Relaxed structures from a DFT study of atomic N adsorbed on bare Co(0001)

They can include metastable forms and reference structures, such as a clean host or a free molecule. Learned potentials proposed many of the starting structures, and made any amorphous part.

A slab (Co64N, net moment 102.5 μB), relaxed in rev-vdW-DF2 with the first 32 atoms held:
65
Lattice="9.8918 0 0 -4.9459 8.5665 0 0 0 23.0897" pbc="T T F"
Co 0 1.428 5.019
Co 2.473 1.428 5.019
Co 4.946 1.428 5.019
Co 7.419 1.428 5.019
Co -1.237 3.569 5.019
Co 1.237 3.569 5.019
Co 3.709 3.569 5.019
Co 6.182 3.569 5.019
Co -2.473 5.711 5.019
Co 0 5.711 5.019
Co 2.473 5.711 5.019
Co 4.946 5.711 5.019
Co -3.709 7.853 5.019
Co -1.237 7.853 5.019
Co 1.237 7.853 5.019
Co 3.709 7.853 5.019
Co 1.237 0.714 7.028
Co 3.709 0.714 7.028
Co 6.182 0.714 7.028
Co 8.656 0.714 7.028
Co 0 2.855 7.028
Co 2.473 2.855 7.028
Co 4.946 2.855 7.028
Co 7.419 2.855 7.028
Co -1.237 4.997 7.028
Co 1.237 4.997 7.028
Co 3.709 4.997 7.028
Co 6.182 4.997 7.028
Co -2.473 7.139 7.028
Co 0 7.139 7.028
Co 2.473 7.139 7.028
Co 4.946 7.139 7.028
Co 4.954 1.424 9.049
Co -2.465 5.707 9.05
Co 0.008 1.423 9.054
Co 2.479 1.424 9.082
Co 7.427 1.424 9.072
Co -1.229 3.565 9.072
Co 1.242 3.566 9.057
Co 3.719 3.566 9.056
Co 6.19 3.566 9.07
Co 0.006 5.705 9.058
Co 2.48 5.707 9.062
Co 4.954 5.705 9.056
Co -3.703 7.85 9.082
Co -1.228 7.848 9.08
Co 1.245 7.851 9.058
Co 3.715 7.85 9.057
Co 6.184 0.709 11.003
Co 8.665 0.708 11.004
Co 0.009 2.85 11.004
Co 2.478 2.886 11.002
Co 4.949 2.851 11.001
Co 7.425 2.851 11.015
Co -1.232 4.997 11.003
Co 1.241 4.995 10.999
Co 3.715 4.994 11
Co 6.188 4.997 11.001
Co 0.032 7.12 11.004
Co 2.478 7.137 10.999
Co 4.922 7.12 11.002
Co 1.219 0.724 11.12
Co 3.74 0.734 11.114
Co -2.475 7.103 11.115
N -2.45 8.553 12.113

A slab (Co64N, net moment 104.9 μB), relaxed in vdW-DF2 with the first 32 atoms held:
65
Lattice="10.2031 0 0 -5.1016 8.8362 0 0 0 23.8165" pbc="T T F"
Co 0 1.472 5.178
Co 2.55 1.472 5.178
Co 5.102 1.472 5.178
Co 7.652 1.472 5.178
Co -1.276 3.681 5.178
Co 1.276 3.681 5.178
Co 3.826 3.681 5.178
Co 6.377 3.681 5.178
Co -2.55 5.891 5.178
Co 0 5.891 5.178
Co 2.55 5.891 5.178
Co 5.102 5.891 5.178
Co -3.826 8.1 5.178
Co -1.276 8.1 5.178
Co 1.276 8.1 5.178
Co 3.826 8.1 5.178
Co 1.276 0.736 7.25
Co 3.826 0.736 7.25
Co 6.377 0.736 7.25
Co 8.928 0.736 7.25
Co 0 2.945 7.25
Co 2.55 2.945 7.25
Co 5.102 2.945 7.25
Co 7.652 2.945 7.25
Co -1.276 5.155 7.25
Co 1.276 5.155 7.25
Co 3.826 5.155 7.25
Co 6.377 5.155 7.25
Co -2.55 7.363 7.25
Co 0 7.363 7.25
Co 2.55 7.363 7.25
Co 5.102 7.363 7.25
Co 0.013 1.465 9.342
Co 5.111 1.465 9.338
Co 1.283 3.676 9.343
Co 3.839 3.676 9.341
Co -2.539 5.887 9.339
Co 0.01 5.881 9.343
Co 5.113 5.883 9.341
Co 1.289 8.096 9.343
Co 3.835 8.096 9.343
Co 2.561 1.465 9.375
Co 7.663 1.467 9.363
Co -1.265 3.675 9.363
Co 6.388 3.676 9.359
Co 2.563 5.884 9.35
Co -3.814 8.095 9.376
Co -1.263 8.093 9.373
Co 6.383 0.728 11.348
Co 8.939 0.728 11.349
Co 0.012 2.94 11.349
Co 5.107 2.939 11.345
Co 2.559 2.979 11.342
Co 1.284 5.149 11.341
Co 3.836 5.149 11.342
Co -1.265 5.153 11.348
Co 6.386 5.153 11.345
Co 0.044 7.338 11.342
Co 5.077 7.34 11.342
Co 2.56 7.359 11.341
Co 7.662 2.939 11.359
Co 1.239 0.757 11.49
Co 3.875 0.759 11.484
Co -2.546 7.31 11.484
N -2.533 8.826 12.452

A slab (Co64N, net moment 108.1 μB), relaxed in RPBE with the first 32 atoms held:
65
Lattice="10.0524 0 0 -5.0262 8.7056 0 0 0 23.4646" pbc="T T F"
Co 0 1.451 5.101
Co 2.513 1.451 5.101
Co 5.027 1.451 5.101
Co 7.539 1.451 5.101
Co -1.257 3.627 5.101
Co 1.257 3.627 5.101
Co 3.77 3.627 5.101
Co 6.282 3.627 5.101
Co -2.513 5.804 5.101
Co 0 5.804 5.101
Co 2.513 5.804 5.101
Co 5.026 5.804 5.101
Co -3.77 7.98 5.101
Co -1.257 7.98 5.101
Co 1.257 7.98 5.101
Co 3.77 7.98 5.101
Co 1.257 0.725 7.142
Co 3.77 0.725 7.142
Co 6.282 0.725 7.142
Co 8.796 0.725 7.142
Co 0 2.901 7.142
Co 2.513 2.901 7.142
Co 5.027 2.901 7.142
Co 7.539 2.901 7.142
Co -1.257 5.079 7.142
Co 1.257 5.079 7.142
Co 3.77 5.079 7.142
Co 6.282 5.079 7.142
Co -2.513 7.255 7.142
Co 0 7.255 7.142
Co 2.513 7.255 7.142
Co 5.027 7.255 7.142
Co -0.001 1.451 9.212
Co 2.51 1.45 9.246
Co 5.023 1.45 9.209
Co 7.537 1.452 9.227
Co -1.259 3.629 9.227
Co 1.252 3.63 9.21
Co 3.767 3.629 9.208
Co 6.28 3.629 9.224
Co -2.514 5.807 9.209
Co -0.001 5.802 9.21
Co 2.511 5.805 9.217
Co 5.023 5.805 9.208
Co -3.771 7.983 9.246
Co -1.257 7.981 9.246
Co 1.257 7.982 9.21
Co 3.765 7.983 9.21
Co 6.279 0.724 11.181
Co 8.796 0.725 11.182
Co 0.001 2.902 11.182
Co 2.51 2.934 11.178
Co 5.022 2.9 11.178
Co 7.538 2.903 11.192
Co -1.257 5.082 11.181
Co 1.256 5.079 11.175
Co 3.77 5.078 11.174
Co 6.282 5.084 11.178
Co 0.029 7.238 11.18
Co 4.997 7.241 11.178
Co 2.513 7.255 11.175
Co 1.232 0.74 11.314
Co 3.786 0.737 11.31
Co -2.515 7.235 11.31
N -2.509 8.704 12.324
